Relaxed point defects in Ti9C2N4 (P-3c1)

Each is one defect in a periodic cell, named by the atoms that it adds and removes. Nearby atoms may have rearranged, and its site needn't be the most stable one. Unless it was free, the lattice is the bulk crystal's, which may come from another functional.

Cu in place of one Ti atom (C12CuN24Ti53), relaxed in r2SCAN:
90
Lattice="-7.8164 -4.5128 0 7.8164 -4.5128 0 0 0 14.5261" pbc="T T T"
N -2.597 -7.515 0.107
N 2.614 -7.515 0.104
N 0.007 -3.002 0.108
Ti 0.859 -7.443 1.218
Ti -1.663 -6.029 1.217
Ti 3.551 -6.034 1.217
Ti -4.39 -4.556 1.218
Ti 0.822 -4.555 1.216
Ti 6.032 -4.557 1.219
Ti -1.748 -2.931 1.22
Ti 3.466 -2.93 1.217
Ti 0.944 -1.516 1.218
C 0.006 -9.017 2.309
C -2.6 -4.503 2.305
C 2.61 -4.505 2.3
N -5.206 -6.006 2.522
N 0.003 -6.009 2.52
N 5.216 -6.012 2.523
Ti -0.841 -7.548 3.633
Ti -3.447 -5.977 3.629
Ti 1.76 -5.977 3.628
Ti -6.114 -4.504 3.638
Ti -0.905 -4.504 3.632
Ti 4.306 -4.506 3.625
Ti -3.446 -3.036 3.639
Ti 1.761 -3.031 3.627
Ti -0.846 -1.453 3.637
N -2.606 -7.517 4.731
N -5.199 -3.004 4.749
N -0.008 -2.988 4.74
C 2.609 -4.515 4.95
C 0 -9.011 4.981
C -2.589 -4.519 4.97
Ti 0.941 -7.472 6.038
Ti -1.726 -6.108 6.043
Ti 3.468 -6.078 6.036
Ti 6.007 -4.456 6.04
Ti 0.824 -4.418 6.022
Ti 3.52 -2.976 6.014
Ti -4.379 -4.452 6.06
Ti -1.678 -2.976 6.054
Ti 0.85 -1.564 6.05
N 0.047 -5.978 7.098
N -5.205 -6.018 7.155
N 5.221 -5.996 7.177
N 5.212 -3.021 7.344
N 2.566 -7.512 7.387
N -0.012 -3.03 7.37
Cu -0.974 -7.692 8.526
Ti -3.539 -6.061 8.468
Ti 1.601 -6.07 8.486
Ti -6.037 -4.586 8.483
Ti -0.811 -4.641 8.482
Ti 4.394 -4.534 8.484
Ti 1.751 -2.957 8.476
Ti -3.466 -2.939 8.482
Ti -0.909 -1.537 8.49
C -2.583 -4.537 9.549
C 2.602 -4.536 9.561
C 7.802 -4.514 9.575
N 0.004 -5.953 9.827
N -2.595 -1.499 9.777
N 2.603 -1.504 9.777
Ti 0.828 -7.539 10.899
Ti -1.733 -5.979 10.907
Ti 3.464 -5.981 10.891
Ti -4.301 -4.505 10.883
Ti 0.944 -4.48 10.919
Ti 6.121 -4.535 10.916
Ti -1.755 -3.043 10.906
Ti 3.463 -3.039 10.889
Ti 0.86 -1.476 10.915
N -2.601 -7.516 11.998
N 2.601 -7.517 11.998
N 0.004 -3.003 12.012
C -7.811 -4.512 12.235
C -2.605 -4.509 12.217
C 2.629 -4.513 12.231
Ti -0.933 -7.492 13.309
Ti -3.446 -6.082 13.309
Ti 1.76 -6.085 13.308
Ti -6.024 -4.456 13.307
Ti -0.807 -4.463 13.312
Ti 4.41 -4.453 13.307
Ti -3.537 -2.981 13.301
Ti 1.68 -2.982 13.316
Ti -0.847 -1.571 13.313
N -5.203 -6.008 14.42
N 0.008 -6.014 14.423
N 5.216 -6.013 14.422

Cu in place of one C atom (C11CuN24Ti54), relaxed in r2SCAN:
90
Lattice="-7.8164 -4.5128 0 7.8164 -4.5128 0 0 0 14.5261" pbc="T T T"
N -2.621 -7.486 0.079
N -5.17 -3.008 0.079
N -0.017 -3.04 0.079
Ti 1.011 -7.178 1.178
Ti -1.647 -6.048 1.235
Ti 3.504 -6.013 1.218
Ti -4.411 -4.57 1.235
Ti 5.718 -4.561 1.178
Ti 0.86 -4.536 1.218
Ti 3.462 -2.984 1.218
Ti -1.75 -2.916 1.235
Ti 1.097 -1.794 1.178
Cu -7.813 -4.511 1.835
C -2.603 -4.511 2.292
C 2.608 -4.511 2.347
N 0.012 -5.971 2.546
N 5.171 -6.03 2.546
N 2.642 -1.533 2.546
Ti -0.859 -7.474 3.719
Ti -3.434 -5.975 3.652
Ti 1.764 -5.973 3.656
Ti -6.04 -4.54 3.719
Ti -0.92 -4.499 3.652
Ti 4.296 -4.512 3.656
Ti -3.455 -3.06 3.652
Ti 1.764 -3.049 3.656
Ti -0.909 -1.52 3.719
N 2.61 -7.51 4.763
N 0.01 -3.013 4.763
N 5.204 -3.01 4.763
C -7.814 -4.511 4.901
C -2.603 -4.511 4.988
C 2.608 -4.511 4.984
Ti 0.94 -7.506 6.064
Ti -1.748 -6.085 6.062
Ti 3.462 -6.084 6.068
Ti -4.394 -4.465 6.062
Ti 0.819 -4.465 6.068
Ti 6.036 -4.458 6.064
Ti -1.667 -2.983 6.062
Ti 3.543 -2.985 6.068
Ti 0.848 -1.569 6.064
N -5.209 -6.015 7.171
N 0.002 -6.016 7.171
N -2.602 -1.502 7.171
N -2.601 -7.519 7.381
N -5.209 -3.009 7.381
N 0.001 -3.006 7.381
Ti -0.846 -7.45 8.489
Ti -3.542 -6.039 8.49
Ti 1.67 -6.04 8.489
Ti -6.026 -4.563 8.489
Ti -0.81 -4.561 8.49
Ti 4.401 -4.559 8.489
Ti -3.456 -2.934 8.49
Ti 1.753 -2.935 8.489
Ti -0.936 -1.521 8.489
C -7.814 -4.511 9.578
C -2.603 -4.511 9.564
C 2.608 -4.511 9.564
N -5.211 -6.013 9.79
N 0.002 -6.019 9.79
N -2.6 -1.502 9.79
Ti 0.848 -7.556 10.901
Ti -1.754 -5.981 10.892
Ti 3.456 -5.988 10.882
Ti -4.3 -4.511 10.892
Ti 0.906 -4.507 10.882
Ti 6.126 -4.514 10.901
Ti -1.754 -3.042 10.892
Ti 3.464 -3.039 10.882
Ti 0.852 -1.464 10.901
N -2.594 -7.519 11.999
N -5.212 -3.016 11.999
N -0.003 -3 11.999
C -7.814 -4.511 12.249
C -2.603 -4.511 12.214
C 2.608 -4.512 12.191
Ti -0.939 -7.503 13.325
Ti -3.457 -6.086 13.296
Ti 1.758 -6.072 13.27
Ti -6.026 -4.456 13.326
Ti -0.811 -4.464 13.296
Ti 4.385 -4.467 13.271
Ti -3.54 -2.984 13.296
Ti 1.682 -2.994 13.27
Ti -0.843 -1.574 13.326
N -5.17 -6.02 14.405
N -0.012 -5.981 14.405
N -2.625 -1.533 14.404

Cu in place of one N atom (C12CuN23Ti54), relaxed in r2SCAN:
90
Lattice="-7.8164 -4.5128 0 7.8164 -4.5128 0 0 0 14.5261" pbc="T T T"
N -2.599 -7.518 0.111
N 2.605 -7.518 0.111
N 0.003 -3.011 0.111
Ti 0.857 -7.444 1.227
Ti -1.661 -6.041 1.227
Ti 3.548 -6.037 1.214
Ti -4.387 -4.56 1.202
Ti 0.813 -4.562 1.227
Ti 6.028 -4.562 1.214
Ti -1.751 -2.935 1.214
Ti 3.458 -2.942 1.202
Ti 0.937 -1.519 1.202
C -0.003 -9.019 2.295
C -2.595 -4.509 2.295
C 2.607 -4.519 2.295
N -5.208 -6.016 2.487
N -2.603 -1.503 2.51
N 0.003 -6.016 2.552
Ti -0.846 -7.56 3.644
Ti -3.466 -5.983 3.593
Ti 1.765 -5.978 3.644
Ti -6.107 -4.523 3.593
Ti -0.91 -4.509 3.644
Ti 4.314 -4.504 3.608
Ti -3.461 -3.038 3.608
Ti 1.765 -3.027 3.593
Ti -0.844 -1.479 3.608
N -5.178 -3.014 4.722
N -0.006 -2.977 4.722
N 5.192 -3.029 4.722
C -2.615 -4.462 4.913
C 2.657 -4.525 4.913
C -0.033 -0.034 4.913
Ti 1.095 -7.795 6.025
Ti -2.084 -6.072 6.025
Ti -4.376 -4.517 6.044
Ti 0.998 -4.179 6.025
Ti 3.49 -2.972 6.044
Ti 0.895 -1.531 6.044
Ti 3.439 -6.101 6.055
Ti 6.027 -4.436 6.055
Ti -1.641 -2.997 6.055
Cu 0.003 -6.015 6.715
N -2.603 -1.503 7.138
N -5.208 -6.015 7.195
N -5.149 -3.054 7.394
N 5.143 -3.035 7.394
N 0.014 -2.932 7.394
Ti -3.549 -6.038 8.501
Ti -6.019 -4.568 8.501
Ti 4.377 -4.591 8.491
Ti -3.418 -2.939 8.491
Ti 1.76 -2.928 8.501
Ti -0.95 -1.491 8.491
Ti -0.929 -7.5 8.577
Ti 1.755 -6.081 8.577
Ti -0.817 -4.466 8.577
C -7.798 -4.521 9.597
C -2.619 -4.52 9.597
C 2.608 -4.493 9.597
N 0.003 -6.016 9.741
N -5.208 -6.016 9.804
N -2.603 -1.503 9.804
Ti 0.841 -7.553 10.92
Ti -1.749 -5.973 10.92
Ti 3.457 -5.985 10.91
Ti -4.306 -4.509 10.921
Ti 0.915 -4.52 10.92
Ti 6.118 -4.51 10.91
Ti -1.751 -3.039 10.91
Ti 3.462 -3.037 10.921
Ti 0.852 -1.474 10.921
N -2.601 -7.519 12.02
N 2.606 -7.518 12.02
N 0.002 -3.009 12.02
C -2.603 -4.509 12.236
C 2.61 -4.512 12.237
C 0.001 0 12.236
Ti -0.936 -7.498 13.321
Ti -3.453 -6.084 13.319
Ti 1.756 -6.087 13.322
Ti -6.026 -4.461 13.319
Ti -0.812 -4.461 13.321
Ti 4.397 -4.459 13.321
Ti -3.542 -2.988 13.321
Ti 1.671 -2.988 13.319
Ti -0.846 -1.574 13.321
N -5.208 -6.016 14.416
N 0.003 -6.016 14.433
N -2.603 -1.503 14.419

Nb in place of one Ti atom (C12N24NbTi53), relaxed in r2SCAN:
90
Lattice="-7.8164 -4.5128 0 7.8164 -4.5128 0 0 0 14.5261" pbc="T T T"
N -2.6 -7.521 0.103
N -5.205 -3.008 0.108
N 0 -3.011 0.106
Ti 0.86 -7.455 1.224
Ti -1.662 -6.042 1.217
Ti 3.547 -6.036 1.213
Ti -4.39 -4.563 1.21
Ti 0.821 -4.566 1.213
Ti 6.023 -4.563 1.218
Ti -1.752 -2.938 1.217
Ti 3.458 -2.947 1.209
Ti 0.941 -1.531 1.201
C -2.598 -4.513 2.297
C 2.608 -4.516 2.303
C -0.027 -0.015 2.291
N -0.001 -6.011 2.518
N 5.206 -6.017 2.521
N 2.626 -1.54 2.5
Ti -0.861 -7.545 3.628
Ti -3.44 -5.976 3.632
Ti 1.751 -5.981 3.631
Nb -6.118 -4.511 3.633
Ti -0.904 -4.511 3.632
Ti 4.297 -4.511 3.633
Ti -3.44 -3.046 3.633
Ti 1.751 -3.042 3.634
Ti -0.862 -1.477 3.637
N -0.001 -3.012 4.747
N 5.206 -3.006 4.744
N 2.626 -7.483 4.765
C -0.027 -9.007 4.974
C -2.598 -4.509 4.968
C 2.608 -4.507 4.963
Ti -1.752 -6.085 6.048
Ti 6.023 -4.459 6.047
Ti -1.662 -2.981 6.048
Ti 0.86 -1.568 6.042
Ti 0.941 -7.492 6.063
Ti 3.458 -6.076 6.056
Ti -4.39 -4.46 6.055
Ti 0.821 -4.457 6.053
Ti 3.547 -2.986 6.052
N -5.205 -6.015 7.157
N 0 -6.011 7.159
N -2.6 -1.501 7.162
N -2.601 -7.517 7.373
N 2.611 -7.516 7.379
N 0.005 -3.001 7.37
Ti -0.848 -7.447 8.484
Ti -3.54 -6.035 8.484
Ti 1.671 -6.032 8.484
Ti -6.023 -4.559 8.482
Ti -0.812 -4.559 8.483
Ti 4.4 -4.559 8.484
Ti -3.453 -2.935 8.484
Ti 1.758 -2.936 8.482
Ti -0.934 -1.523 8.485
C -7.812 -4.51 9.567
C -2.601 -4.511 9.567
C 2.61 -4.51 9.568
N -5.208 -6.015 9.785
N 0.004 -6.015 9.786
N -2.602 -1.502 9.787
Ti 0.852 -7.554 10.897
Ti -1.753 -5.981 10.895
Ti 3.458 -5.982 10.896
Ti -4.299 -4.511 10.896
Ti 0.912 -4.511 10.896
Ti 6.124 -4.511 10.896
Ti -1.753 -3.041 10.896
Ti 3.458 -3.041 10.895
Ti 0.852 -1.469 10.894
N -2.601 -7.521 12.004
N -5.208 -3.008 12.006
N 0.004 -3.008 12.005
C -7.812 -4.512 12.224
C -2.601 -4.512 12.224
C 2.61 -4.512 12.223
Ti -0.934 -7.5 13.306
Ti -3.453 -6.088 13.307
Ti 1.758 -6.087 13.309
Ti -6.023 -4.463 13.309
Ti -0.812 -4.464 13.308
Ti 4.4 -4.463 13.307
Ti -3.54 -2.987 13.307
Ti 1.671 -2.991 13.307
Ti -0.848 -1.575 13.307
N -5.205 -6.019 14.412
N 0.005 -6.022 14.421
N -2.601 -1.505 14.418

Nb in place of one C atom (C11N24NbTi54), relaxed in r2SCAN:
90
Lattice="-7.8164 -4.5128 0 7.8164 -4.5128 0 0 0 14.5261" pbc="T T T"
N -2.655 -7.457 0.062
N -0.031 -3.083 0.062
N -5.131 -2.998 0.062
Ti 1.073 -7.13 1.212
Ti -1.639 -6.05 1.239
Ti 3.506 -6.013 1.238
Ti -4.42 -4.581 1.239
Ti 0.856 -4.542 1.238
Ti 5.638 -4.531 1.212
Ti 3.455 -2.983 1.238
Ti -1.757 -2.907 1.239
Ti 1.105 -1.877 1.212
Nb 0 0 1.384
C -2.605 -4.513 2.282
C 2.605 -4.513 2.375
N 5.133 -6.052 2.569
N 0.009 -5.933 2.569
N 2.674 -1.554 2.569
Ti -0.85 -7.491 3.674
Ti -3.415 -5.987 3.657
Ti 1.747 -5.964 3.698
Ti -6.063 -4.544 3.674
Ti -0.924 -4.477 3.657
Ti 4.292 -4.531 3.698
Ti -3.478 -3.075 3.657
Ti 1.778 -3.044 3.698
Ti -0.904 -1.503 3.674
N 2.601 -7.519 4.769
N 0.005 -3.006 4.769
N 5.211 -3.014 4.769
C 0 0 4.884
C -2.605 -4.513 4.984
C 2.605 -4.513 5.011
Ti 0.94 -7.515 6.064
Ti -1.746 -6.087 6.061
Ti 3.462 -6.092 6.079
Ti -4.399 -4.47 6.061
Ti 0.809 -4.465 6.079
Ti 6.038 -4.454 6.064
Ti -1.671 -2.981 6.061
Ti 3.545 -2.981 6.079
Ti 0.838 -1.57 6.064
N 0.002 -6.02 7.173
N 5.213 -6.014 7.173
N 2.602 -1.504 7.173
N -2.601 -7.518 7.386
N -5.21 -3.014 7.386
N -0.005 -3.007 7.386
Ti -0.845 -7.453 8.487
Ti -3.543 -6.039 8.493
Ti 1.667 -6.044 8.492
Ti -6.032 -4.567 8.487
Ti -0.815 -4.561 8.493
Ti 4.401 -4.56 8.492
Ti -3.459 -2.938 8.493
Ti 1.749 -2.934 8.492
Ti -0.939 -1.518 8.487
C -2.605 -4.513 9.569
C 2.605 -4.513 9.562
C 0 0 9.576
N 0 -6.024 9.792
N -2.599 -1.5 9.792
N 2.599 -1.501 9.792
Ti 0.849 -7.56 10.907
Ti -1.756 -5.987 10.896
Ti 3.455 -5.987 10.879
Ti -4.307 -4.511 10.896
Ti 0.904 -4.512 10.879
Ti 6.123 -4.51 10.907
Ti -1.753 -3.04 10.896
Ti 3.457 -3.04 10.879
Ti 0.845 -1.468 10.907
N -2.591 -7.524 11.997
N -5.221 -3.02 11.997
N -0.005 -2.994 11.997
C -2.605 -4.513 12.211
C 2.605 -4.513 12.189
C 0 0 12.235
Ti -3.47 -6.096 13.272
Ti 1.756 -6.07 13.257
Ti -0.802 -4.47 13.272
Ti 4.378 -4.47 13.257
Ti -3.544 -2.973 13.272
Ti 1.682 -2.999 13.257
Ti -0.922 -7.534 13.387
Ti -6.064 -4.46 13.387
Ti -0.831 -1.544 13.387
N -5.165 -6.038 14.396
N -0.005 -5.967 14.396
N -2.647 -1.534 14.396

Nb in place of one N atom (C12N23NbTi54), relaxed in r2SCAN:
90
Lattice="-7.8164 -4.5128 0 7.8164 -4.5128 0 0 0 14.5261" pbc="T T T"
N -2.597 -7.513 0.114
N 2.6 -7.518 0.114
N 0.005 -3.015 0.114
Ti 0.854 -7.444 1.237
Ti -1.66 -6.038 1.237
Ti 3.544 -6.033 1.216
Ti -4.391 -4.557 1.205
Ti 0.815 -4.565 1.237
Ti 6.033 -4.561 1.216
Ti -1.752 -2.94 1.216
Ti 3.463 -2.94 1.205
Ti 0.936 -1.524 1.205
C -0.003 -9.011 2.297
C -2.588 -4.513 2.297
C 2.6 -4.523 2.297
N -5.208 -6.016 2.494
N 0.003 -6.016 2.534
N -2.603 -1.503 2.508
Ti -3.468 -5.98 3.583
Ti -6.108 -4.527 3.584
Ti 4.318 -4.49 3.587
Ti -3.476 -3.042 3.587
Ti 1.769 -3.027 3.584
Ti -0.833 -1.49 3.587
Ti -0.837 -7.532 3.696
Ti 1.736 -5.984 3.696
Ti -0.891 -4.53 3.696
N -5.174 -3.025 4.72
N 0.002 -2.969 4.72
N 5.181 -3.027 4.72
C 2.698 -4.519 4.895
C -2.641 -4.43 4.895
C -0.049 -0.072 4.896
Ti 1.106 -7.883 6.077
Ti 3.423 -6.108 6.067
Ti -2.166 -6.037 6.077
Ti -4.379 -4.514 6.055
Ti 6.029 -4.419 6.067
Ti 1.069 -4.127 6.077
Ti -1.627 -3.007 6.067
Ti 3.495 -2.971 6.055
Ti 0.893 -1.536 6.055
Nb 0.003 -6.015 6.223
N -2.603 -1.503 7.129
N -5.208 -6.015 7.219
N -5.114 -3.075 7.421
N 5.108 -3.054 7.421
N 0.015 -2.891 7.421
Ti -0.916 -7.475 8.526
Ti -3.554 -6.051 8.543
Ti 1.726 -6.082 8.526
Ti -6.004 -4.565 8.543
Ti 4.358 -4.601 8.499
Ti -0.801 -4.49 8.526
Ti -3.4 -2.951 8.498
Ti 1.75 -2.917 8.543
Ti -0.95 -1.469 8.499
C -7.802 -4.509 9.602
C -2.606 -4.523 9.602
C 2.6 -4.503 9.602
N 0.003 -6.016 9.733
N -5.208 -6.016 9.831
N -2.603 -1.503 9.801
Ti 0.836 -7.55 10.92
Ti -1.743 -5.97 10.92
Ti 3.456 -5.988 10.912
Ti -4.299 -4.506 10.935
Ti 0.915 -4.527 10.92
Ti 6.116 -4.507 10.912
Ti -1.748 -3.039 10.912
Ti 3.461 -3.045 10.935
Ti 0.846 -1.47 10.935
N -2.6 -7.517 12.022
N 2.605 -7.519 12.022
N 0.004 -3.011 12.022
C -0.003 -9.022 12.243
C -2.598 -4.507 12.243
C 2.61 -4.517 12.243
Ti -0.939 -7.493 13.319
Ti -3.453 -6.084 13.323
Ti 1.753 -6.092 13.319
Ti -6.027 -4.462 13.323
Ti -0.806 -4.461 13.319
Ti 4.396 -4.462 13.325
Ti -3.539 -2.988 13.325
Ti 1.672 -2.989 13.323
Ti -0.848 -1.571 13.325
N -5.208 -6.016 14.422
N 0.003 -6.016 14.435
N -2.603 -1.503 14.419

Li in place of one Ti atom (C12LiN24Ti53), relaxed in r2SCAN:
90
Lattice="-7.8164 -4.5128 0 7.8164 -4.5128 0 0 0 14.5261" pbc="T T T"
N -2.6 -7.52 0.106
N -5.206 -3.006 0.104
N 0.003 -3.008 0.108
Ti 0.856 -7.449 1.217
Ti -1.667 -6.035 1.218
Ti 3.547 -6.037 1.216
Ti -4.393 -4.56 1.218
Ti 0.817 -4.56 1.216
Ti 6.029 -4.562 1.219
Ti -1.751 -2.935 1.221
Ti 3.461 -2.934 1.216
Ti 0.941 -1.521 1.219
C 0.002 -9.022 2.311
C -2.604 -4.507 2.303
C 2.605 -4.51 2.3
N -5.211 -6.011 2.522
N 0 -6.013 2.52
N 5.213 -6.015 2.523
Ti -0.846 -7.551 3.63
Ti -3.451 -5.98 3.628
Ti 1.756 -5.98 3.627
Ti -6.118 -4.51 3.639
Ti -0.91 -4.508 3.633
Ti 4.299 -4.51 3.625
Ti -3.451 -3.04 3.638
Ti 1.753 -3.036 3.629
Ti -0.853 -1.457 3.64
N -5.2 -3.008 4.747
N -0.01 -2.997 4.743
N 5.202 -3.003 4.729
C 2.603 -4.515 4.95
C -0.007 -9.007 4.988
C -2.596 -4.522 4.969
Ti 0.948 -7.464 6.026
Ti -1.742 -6.112 6.049
Ti 3.458 -6.082 6.04
Ti 5.987 -4.462 6.03
Ti 0.818 -4.437 6.028
Ti 3.516 -2.977 6.018
Ti -4.383 -4.457 6.063
Ti -1.682 -2.98 6.054
Ti 0.84 -1.564 6.056
N 0.013 -6.008 7.117
N 5.227 -5.996 7.179
N 2.597 -1.507 7.155
N 5.208 -3.038 7.345
N 2.564 -7.523 7.389
N -0.014 -3.032 7.367
Li -0.862 -7.423 8.464
Ti -3.551 -6.069 8.462
Ti 1.613 -6.06 8.478
Ti -6.051 -4.59 8.494
Ti -0.807 -4.623 8.489
Ti 4.389 -4.531 8.478
Ti 1.747 -2.961 8.476
Ti -3.465 -2.938 8.48
Ti -0.905 -1.544 8.505
C -2.59 -4.547 9.543
C 2.602 -4.538 9.563
C 7.775 -4.514 9.561
N -0.003 -5.984 9.817
N 5.22 -6.008 9.776
N 2.603 -1.512 9.779
Ti 0.827 -7.552 10.882
Ti -1.733 -5.972 10.915
Ti 3.467 -5.988 10.89
Ti -4.305 -4.508 10.882
Ti 0.934 -4.491 10.912
Ti 6.129 -4.538 10.907
Ti -1.757 -3.051 10.904
Ti 3.47 -3.045 10.885
Ti 0.863 -1.488 10.92
N -2.597 -7.52 11.996
N 2.598 -7.521 11.997
N 0.002 -3.009 12.012
C -2.61 -4.512 12.22
C 2.624 -4.518 12.226
C 0.006 -0.007 12.23
Ti -0.934 -7.499 13.31
Ti -3.451 -6.087 13.309
Ti 1.758 -6.089 13.306
Ti -6.026 -4.46 13.308
Ti -0.809 -4.467 13.311
Ti 4.408 -4.458 13.305
Ti -3.541 -2.986 13.301
Ti 1.678 -2.991 13.315
Ti -0.849 -1.579 13.313
N -5.206 -6.014 14.42
N 0.005 -6.019 14.422
N -2.603 -1.504 14.422

Li in place of one C atom (C11LiN24Ti54), relaxed in r2SCAN:
90
Lattice="-7.8164 -4.5128 0 7.8164 -4.5128 0 0 0 14.5261" pbc="T T T"
N -2.616 -7.497 0.08
N -5.182 -3.006 0.08
N -0.01 -3.03 0.08
Ti 0.932 -7.319 1.126
Ti 5.878 -4.559 1.126
Ti 1.015 -1.656 1.126
Ti -1.648 -6.062 1.245
Ti 3.526 -6.017 1.212
Ti -4.423 -4.562 1.245
Ti 0.846 -4.553 1.212
Ti 3.454 -2.964 1.212
Ti -1.737 -2.909 1.245
C -2.603 -4.511 2.289
C 2.608 -4.511 2.312
N 0.013 -6 2.522
N 5.196 -6.014 2.522
Li -7.813 -4.511 2.502
N 2.616 -1.519 2.522
Ti -3.444 -5.965 3.648
Ti 1.777 -5.992 3.608
Ti -0.923 -4.513 3.648
Ti 4.306 -4.49 3.608
Ti -3.44 -3.056 3.648
Ti 1.741 -3.051 3.608
Ti -0.909 -7.368 3.779
Ti -5.923 -4.55 3.779
Ti -0.976 -1.616 3.779
N 2.627 -7.485 4.772
C -7.814 -4.511 4.758
N 0.024 -3.04 4.772
N 5.175 -3.008 4.772
C 2.608 -4.511 4.939
C -2.603 -4.511 4.993
Ti 0.939 -7.508 6.056
Ti -1.758 -6.079 6.076
Ti 3.466 -6.069 6.05
Ti -4.383 -4.459 6.076
Ti 0.831 -4.476 6.05
Ti 6.039 -4.459 6.056
Ti -1.668 -2.996 6.075
Ti 3.528 -2.99 6.05
Ti 0.848 -1.567 6.056
N -5.208 -6.016 7.164
N 0.003 -6.016 7.164
N -2.603 -1.503 7.164
N 2.606 -7.514 7.377
N 0.009 -3.008 7.376
N 5.21 -3.012 7.376
Ti -0.844 -7.454 8.477
Ti -3.544 -6.043 8.489
Ti 1.671 -6.04 8.479
Ti -6.03 -4.563 8.477
Ti -0.806 -4.56 8.489
Ti 4.401 -4.559 8.479
Ti -3.458 -2.931 8.489
Ti 1.753 -2.935 8.479
Ti -0.934 -1.517 8.477
C -7.814 -4.511 9.564
C -2.603 -4.511 9.556
C 2.608 -4.511 9.559
N -5.21 -6.012 9.785
N 0.001 -6.019 9.785
N -2.599 -1.503 9.785
Ti 0.854 -7.554 10.886
Ti -1.756 -5.979 10.888
Ti 3.457 -5.983 10.883
Ti -4.297 -4.511 10.888
Ti 0.909 -4.511 10.883
Ti 6.12 -4.509 10.886
Ti -1.755 -3.045 10.888
Ti 3.459 -3.04 10.883
Ti 0.85 -1.471 10.886
N -2.595 -7.518 11.994
N -5.21 -3.014 11.994
N -0.002 -3.002 11.994
C -7.814 -4.511 12.216
C -2.603 -4.511 12.217
C 2.608 -4.511 12.197
Ti -0.934 -7.508 13.306
Ti -3.455 -6.091 13.3
Ti 1.758 -6.076 13.283
Ti -6.033 -4.458 13.306
Ti -0.808 -4.459 13.3
Ti 4.389 -4.465 13.283
Ti -3.545 -2.983 13.3
Ti 1.678 -2.992 13.283
Ti -0.842 -1.568 13.306
N -5.175 -6.013 14.404
N -0.016 -5.988 14.404
N -2.617 -1.533 14.404

Li in place of one N atom (C12LiN23Ti54), relaxed in r2SCAN:
90
Lattice="-7.8164 -4.5128 0 7.8164 -4.5128 0 0 0 14.5261" pbc="T T T"
N 0 -6.017 0.091
N 5.177 -3.067 0.072
N -5.143 -3.009 0.072
N -0.034 -2.95 0.072
Ti 0.916 -7.675 1.023
Ti -1.894 -5.981 1.023
Ti 0.978 -4.395 1.023
Ti -4.394 -4.593 1.2
Ti 3.43 -2.924 1.2
Ti 0.964 -1.508 1.2
Ti 3.54 -6.069 1.253
Ti 6.001 -4.544 1.253
Ti -1.725 -2.925 1.253
Li 0 -6.017 2.221
C -2.606 -4.487 2.309
C 2.628 -4.526 2.309
C -0.022 -0.013 2.309
N -2.605 -1.504 2.54
N 2.605 -1.504 2.523
Ti -3.429 -5.979 3.61
Ti -6.135 -4.493 3.61
Ti 1.748 -3.067 3.61
Ti -0.915 -7.672 3.733
Ti 1.891 -5.982 3.733
Ti 4.308 -4.53 3.653
Ti -0.975 -4.397 3.733
Ti -3.442 -3.03 3.653
Ti -0.866 -1.466 3.653
N -5.202 -3.027 4.772
N 0.012 -2.991 4.772
N 5.19 -3.007 4.772
C -2.632 -4.518 4.988
C 2.614 -4.487 4.988
C 0.018 -0.02 4.988
Ti 0.939 -7.497 6.067
Ti -1.751 -6.09 6.067
Ti 3.469 -6.087 6.078
Ti -4.401 -4.461 6.059
Ti 0.813 -4.464 6.067
Ti 6.022 -4.473 6.078
Ti -1.674 -2.978 6.078
Ti 3.548 -2.984 6.059
Ti 0.853 -1.58 6.059
N 0 -6.017 7.167
N -2.605 -1.504 7.19
N 2.605 -1.504 7.171
N -2.605 -7.519 7.384
N -5.213 -3.01 7.384
N 0.002 -3.01 7.384
Ti -0.854 -7.45 8.493
Ti -3.545 -6.038 8.489
Ti 1.668 -6.041 8.493
Ti -6.026 -4.564 8.489
Ti -0.814 -4.561 8.493
Ti 4.398 -4.56 8.496
Ti -3.46 -2.937 8.496
Ti 1.755 -2.936 8.489
Ti -0.937 -1.528 8.496
C 0.001 -9.023 9.567
C -2.604 -4.515 9.567
C 2.602 -4.513 9.567
N 0 -6.017 9.793
N -2.605 -1.504 9.795
N 2.605 -1.504 9.795
Ti 0.849 -7.552 10.892
Ti -1.754 -5.984 10.892
Ti 3.451 -5.984 10.896
Ti -4.3 -4.507 10.883
Ti 0.905 -4.515 10.892
Ti 6.12 -4.509 10.896
Ti -1.754 -3.045 10.896
Ti 3.458 -3.048 10.883
Ti 0.842 -1.47 10.883
N 2.612 -7.515 11.997
N -0.008 -3.006 11.997
N 5.213 -3.017 11.997
C -7.813 -4.512 12.212
C -2.606 -4.516 12.212
C 2.603 -4.51 12.212
Ti -0.941 -7.501 13.297
Ti -3.466 -6.097 13.281
Ti 1.756 -6.09 13.297
Ti -6.014 -4.466 13.281
Ti -0.815 -4.46 13.297
Ti 4.383 -4.485 13.304
Ti -3.518 -2.987 13.304
Ti 1.664 -2.976 13.281
Ti -0.865 -1.553 13.304
N -2.605 -1.504 14.45
N 2.605 -1.504 14.381
